Relaxed surfaces of CaMg2N2 (P-3m1)

Miller indices refer to the conventional cell with roughly a = 3.5 Å, c = 6.1 Å. A slab's termination, or an adsorbate's site, needn't be the most stable one. Unless it was free, the lattice is the bulk crystal's, which may come from another functional.

A (0001) slab (3 Ca, 6 Mg and 6 N atoms), relaxed in r2SCAN:
15
Lattice="3.5303 0 0 -1.7651 3.0573 0 0 0 31.4884" pbc="T T F"
Mg 0 2.038 7.511
N 1.765 1.019 8.109
Ca 0 0 9.697
N 0 2.038 11.313
Mg 1.765 1.019 11.871
Mg 0 2.038 13.57
N 1.765 1.019 14.132
Ca 0 0 15.744
N 0 2.038 17.357
Mg 1.765 1.019 17.918
Mg 0 2.038 19.617
N 1.765 1.019 20.176
Ca 0 0 21.791
N 0 2.038 23.379
Mg 1.765 1.019 23.978

A (01-11) slab (6 Ca, 12 Mg and 12 N atoms), relaxed in r2SCAN:
30
Lattice="3.5303 0 0 -1.7651 6.7836 0 0 0 30.3412" pbc="T T F"
Mg 1.765 3.836 7.651
N 0 4.788 8.171
Ca 0 0.083 8.272
N 1.765 1.871 8.606
Mg 0 2.818 9.262
Mg 0 5.304 10.214
N 1.765 6.258 10.871
Ca 1.765 1.355 11.098
N 0 3.278 11.296
Mg 1.765 4.24 11.913
Mg 1.765 6.668 12.97
N 1.765 0.844 13.622
Ca 0 2.76 13.802
N 1.765 4.663 13.988
Mg 0 5.619 14.648
Mg 1.765 1.27 15.693
N 0 2.227 16.353
Ca 1.765 4.129 16.539
N 0 6.046 16.72
Mg 0 0.222 17.372
Mg 0 2.649 18.428
N 1.765 3.611 19.045
Ca 0 5.534 19.243
N 0 0.632 19.47
Mg 1.765 1.585 20.128
Mg 1.765 4.072 21.08
N 0 5.018 21.735
Ca 0 0.023 22.069
N 1.765 2.102 22.171
Mg 0 3.053 22.69
